Relaxed structures from a DFT study of SiClN(CH3)2 adsorbed on Si-terminated Mo5Si3(110)

They can include metastable forms and reference structures, such as a clean host or a free molecule. Learned potentials proposed many of the starting structures, and made any amorphous part.

A slab (C2ClH6Mo30NSi25), relaxed in rev-vdW-DF2 with the first 21 atoms held:
65
Lattice="10.0396 0 0 -0.743 10.012 0 0 0 25" pbc="T T F"
Si 9.141 0.834 6
Si 7.344 2.503 6
Si 5.547 4.172 6
Si 3.75 5.84 6
Si 1.953 7.509 6
Si 0.156 9.178 6
Mo 6.842 0.161 7.01
Mo 1.4 1.508 7.01
Mo 3.248 3.498 7.01
Mo 7.846 4.845 7.01
Mo -0.346 6.835 7.01
Mo 4.251 8.183 7.01
Si 4.121 0.834 7.129
Si 0.527 4.172 7.129
Si 6.973 7.509 7.129
Mo 8.93 2.409 8.058
Mo 5.758 2.597 8.058
Mo 5.335 5.746 8.058
Mo 2.164 5.935 8.058
Mo 1.741 9.083 8.058
Mo 8.61 9.272 8.058
Mo 5 0.015 9.425
Si 0.778 0.83 9.38
Si 7.463 0.835 9.38
Mo 3.238 1.651 9.427
Mo 1.411 3.352 9.416
Si 3.877 4.167 9.381
Si 7.232 4.179 9.408
Mo -0.357 4.994 9.432
Mo 7.862 6.689 9.438
Si 0.272 7.495 9.41
Si 3.622 7.512 9.379
Mo 6.089 8.33 9.41
Mo 8.942 2.421 10.73
Mo 5.747 2.587 10.729
Mo 5.355 5.766 10.727
Mo 2.142 5.932 10.733
Mo 1.739 9.085 10.73
Mo 8.602 9.245 10.73
Mo 6.84 0.158 11.733
Mo 1.407 1.522 11.732
Mo 3.242 3.493 11.735
Mo 4.26 8.191 11.731
Si 4.12 0.833 11.833
Si 0.543 4.161 11.782
Mo 7.807 4.812 11.839
Si 6.939 7.545 11.789
Mo -0.327 6.855 11.922
Si 9.137 0.822 12.747
Si 3.751 5.84 12.743
Si 7.348 2.478 12.777
Si 5.527 4.178 12.768
Si 1.991 7.512 12.781
Si 0.149 9.213 12.775
Si 8.655 6.018 14.005
H 1.19 4.961 14.478
H 0.508 3.353 14.879
Cl 7.22 7.188 15.04
C 0.556 4.416 15.191
N 9.277 5.02 15.275
H 8.261 3.318 16.014
H 1.048 4.455 16.18
C 8.43 4.383 16.272
H 7.458 4.884 16.337
H 8.911 4.422 17.264

A slab (C2ClH6Mo30NSi25), relaxed in rev-vdW-DF2 with the first 21 atoms held:
65
Lattice="10.0396 0 0 -0.743 10.012 0 0 0 25" pbc="T T F"
Si 9.141 0.834 6
Si 7.344 2.503 6
Si 5.547 4.172 6
Si 3.75 5.84 6
Si 1.953 7.509 6
Si 0.156 9.178 6
Mo 6.842 0.161 7.01
Mo 1.4 1.508 7.01
Mo 3.248 3.498 7.01
Mo 7.846 4.845 7.01
Mo -0.346 6.835 7.01
Mo 4.251 8.183 7.01
Si 4.121 0.834 7.129
Si 0.527 4.172 7.129
Si 6.973 7.509 7.129
Mo 8.93 2.409 8.058
Mo 5.758 2.597 8.058
Mo 5.335 5.746 8.058
Mo 2.164 5.935 8.058
Mo 1.741 9.083 8.058
Mo 8.61 9.272 8.058
Mo 5.005 0.018 9.421
Si 0.761 0.827 9.386
Si 7.491 0.828 9.387
Mo 3.232 1.65 9.419
Mo 1.407 3.352 9.416
Si 3.877 4.164 9.381
Si 7.23 4.168 9.38
Mo -0.351 4.993 9.425
Mo 7.854 6.693 9.432
Si 0.275 7.526 9.388
Si 3.626 7.512 9.379
Mo 6.097 8.33 9.433
Mo 5.73 2.586 10.716
Mo 5.356 5.759 10.735
Mo 2.159 5.899 10.715
Mo 8.943 2.427 10.754
Mo 1.78 9.096 10.752
Mo 8.6 9.266 10.82
Mo 6.74 0.137 11.718
Mo 7.871 4.867 11.736
Mo -0.364 6.773 11.732
Mo 4.272 8.193 11.73
Si 4.102 0.849 11.818
Mo 1.443 1.557 11.766
Mo 3.259 3.506 11.754
Si 0.529 4.164 11.814
Si 6.975 7.51 11.841
Si 7.292 2.517 12.732
Si 1.949 7.424 12.714
Si 8.97 0.829 12.818
Si 5.547 4.178 12.767
Si 3.767 5.839 12.769
Si 0.221 9.111 12.768
Si 0.761 1.377 14.132
H 2.448 9.96 14.626
N 0.348 9.612 14.673
H 8.39 9.023 15.096
C 1.703 9.473 15.271
H 1.96 8.409 15.381
C -0.648 8.925 15.536
H -0.388 7.858 15.611
Cl 0.639 2.461 15.913
H 1.704 9.955 16.261
H -0.642 9.381 16.537

A slab (C2ClH6Mo30NSi25), relaxed in rev-vdW-DF2 with the first 21 atoms held:
65
Lattice="10.0396 0 0 -0.743 10.012 0 0 0 25" pbc="T T F"
Si 9.141 0.834 6
Si 7.344 2.503 6
Si 5.547 4.172 6
Si 3.75 5.84 6
Si 1.953 7.509 6
Si 0.156 9.178 6
Mo 6.842 0.161 7.01
Mo 1.4 1.508 7.01
Mo 3.248 3.498 7.01
Mo 7.846 4.845 7.01
Mo -0.346 6.835 7.01
Mo 4.251 8.183 7.01
Si 4.121 0.834 7.129
Si 0.527 4.172 7.129
Si 6.973 7.509 7.129
Mo 8.93 2.409 8.058
Mo 5.758 2.597 8.058
Mo 5.335 5.746 8.058
Mo 2.164 5.935 8.058
Mo 1.741 9.083 8.058
Mo 8.61 9.272 8.058
Mo 5.005 0.023 9.421
Si 0.77 0.84 9.372
Si 7.47 0.835 9.373
Mo 3.235 1.66 9.426
Mo 1.405 3.363 9.426
Si 3.866 4.179 9.374
Si 7.234 4.179 9.365
Mo -0.362 5.006 9.44
Si 0.262 7.497 9.41
Si 3.622 7.512 9.373
Mo 6.082 8.34 9.422
Mo 7.844 6.699 9.524
Mo 8.928 2.424 10.731
Mo 5.754 2.598 10.699
Mo 5.357 5.78 10.709
Mo 2.13 5.956 10.749
Mo 1.759 9.097 10.691
Mo 8.607 9.238 10.735
Mo 6.839 0.184 11.725
Mo 1.419 1.562 11.711
Mo 3.234 3.51 11.723
Mo 4.266 8.21 11.715
Si 4.128 0.843 11.828
Si 0.515 4.187 11.798
Mo 7.807 4.763 11.802
Si 6.933 7.603 11.911
Mo -0.28 6.878 11.975
Si 9.163 0.841 12.733
Si 5.494 4.138 12.734
Si 3.773 5.85 12.726
Si 0.23 9.281 12.706
Si 7.328 2.457 12.812
Si 2.039 7.58 12.803
Si 7.679 6.142 13.759
H -0.042 4.644 14.444
N 9.287 6.654 14.366
H 8.643 8.625 14.868
C 0.036 5.578 15.015
H 1.097 5.875 15.06
C 9.29 7.83 15.264
Cl 6.383 6.324 15.411
H 0.275 8.219 15.375
H -0.333 5.408 16.041
H 8.91 7.537 16.257

A slab (C2ClH6Mo30NSi25), relaxed in rev-vdW-DF2 with the first 21 atoms held:
65
Lattice="10.0396 0 0 -0.743 10.012 0 0 0 25" pbc="T T F"
Si 9.141 0.834 6
Si 7.344 2.503 6
Si 5.547 4.172 6
Si 3.75 5.84 6
Si 1.953 7.509 6
Si 0.156 9.178 6
Mo 6.842 0.161 7.01
Mo 1.4 1.508 7.01
Mo 3.248 3.498 7.01
Mo 7.846 4.845 7.01
Mo -0.346 6.835 7.01
Mo 4.251 8.183 7.01
Si 4.121 0.834 7.129
Si 0.527 4.172 7.129
Si 6.973 7.509 7.129
Mo 8.93 2.409 8.058
Mo 5.758 2.597 8.058
Mo 5.335 5.746 8.058
Mo 2.164 5.935 8.058
Mo 1.741 9.083 8.058
Mo 8.61 9.272 8.058
Mo 5.004 0.015 9.425
Si 0.78 0.833 9.38
Si 7.468 0.839 9.382
Mo 3.241 1.652 9.423
Mo 1.406 3.356 9.434
Si 3.875 4.167 9.38
Si 7.225 4.187 9.401
Mo 7.859 6.686 9.431
Si 0.265 7.503 9.401
Si 3.621 7.509 9.382
Mo 6.092 8.327 9.421
Mo -0.356 4.991 9.461
Mo 8.962 2.448 10.733
Mo 5.758 2.592 10.714
Mo 5.354 5.75 10.726
Mo 2.127 5.899 10.733
Mo 1.746 9.084 10.714
Mo 8.607 9.253 10.726
Mo 6.833 0.141 11.735
Mo 1.407 1.511 11.739
Mo 3.246 3.491 11.739
Mo 4.271 8.194 11.735
Si 4.117 0.839 11.826
Si 6.971 7.511 11.8
Si 0.566 4.136 11.931
Mo 7.819 4.8 11.864
Mo -0.303 6.865 11.864
Si 9.135 0.824 12.723
Si 7.329 2.46 12.743
Si 3.76 5.847 12.723
Si 1.994 7.527 12.742
Si 5.514 4.166 12.778
Si 0.159 9.211 12.778
Si 9.018 5.61 13.892
N 0.182 4.494 14.598
H 8.858 2.89 14.812
H 1.673 5.979 14.819
H 0.503 2.529 15.296
C 9.753 3.301 15.3
H 2.165 4.327 15.299
C 1.333 5.053 15.303
Cl 8.046 6.512 15.54
H 9.492 3.532 16.35
H 1.081 5.292 16.353

A slab (C2ClH6Mo30NSi25), relaxed in rev-vdW-DF2 with the first 21 atoms held:
65
Lattice="10.0396 0 0 -0.743 10.012 0 0 0 25" pbc="T T F"
Si 9.141 0.834 6
Si 7.344 2.503 6
Si 5.547 4.172 6
Si 3.75 5.84 6
Si 1.953 7.509 6
Si 0.156 9.178 6
Mo 6.842 0.161 7.01
Mo 1.4 1.508 7.01
Mo 3.248 3.498 7.01
Mo 7.846 4.845 7.01
Mo -0.346 6.835 7.01
Mo 4.251 8.183 7.01
Si 4.121 0.834 7.129
Si 0.527 4.172 7.129
Si 6.973 7.509 7.129
Mo 8.93 2.409 8.058
Mo 5.758 2.597 8.058
Mo 5.335 5.746 8.058
Mo 2.164 5.935 8.058
Mo 1.741 9.083 8.058
Mo 8.61 9.272 8.058
Mo 5.008 0.011 9.431
Si 0.77 0.834 9.382
Si 7.453 0.828 9.401
Mo 3.24 1.652 9.421
Mo 1.41 3.352 9.425
Si 3.873 4.176 9.382
Si 7.225 4.171 9.379
Mo -0.354 4.989 9.423
Mo 7.851 6.693 9.435
Si 0.281 7.504 9.379
Si 3.631 7.524 9.401
Mo 6.09 8.329 9.462
Mo 8.935 2.409 10.714
Mo 5.756 2.579 10.726
Mo 5.369 5.786 10.733
Mo 2.164 5.929 10.714
Mo 1.759 9.087 10.726
Mo 8.572 9.236 10.733
Mo 1.42 1.519 11.734
Mo 3.239 3.478 11.735
Mo 7.852 4.848 11.739
Mo -0.348 6.828 11.739
Si 4.119 0.836 11.8
Si 0.522 4.176 11.826
Mo 6.886 0.191 11.864
Si 7.012 7.473 11.932
Mo 4.225 8.137 11.864
Si 9.183 0.852 12.742
Si 5.541 4.161 12.723
Si 3.735 5.797 12.742
Si 0.165 9.185 12.723
Si 7.348 2.536 12.778
Si 1.92 7.503 12.778
Si 5.424 8.947 13.892
N 6.628 7.829 14.595
H 5.259 6.23 14.814
H 8.12 9.313 14.816
H 6.944 5.863 15.291
C 6.158 6.637 15.298
H 8.612 7.659 15.29
C 7.781 8.385 15.298
Cl 4.454 9.844 15.544
H 5.901 6.869 16.349
H 7.531 8.622 16.35
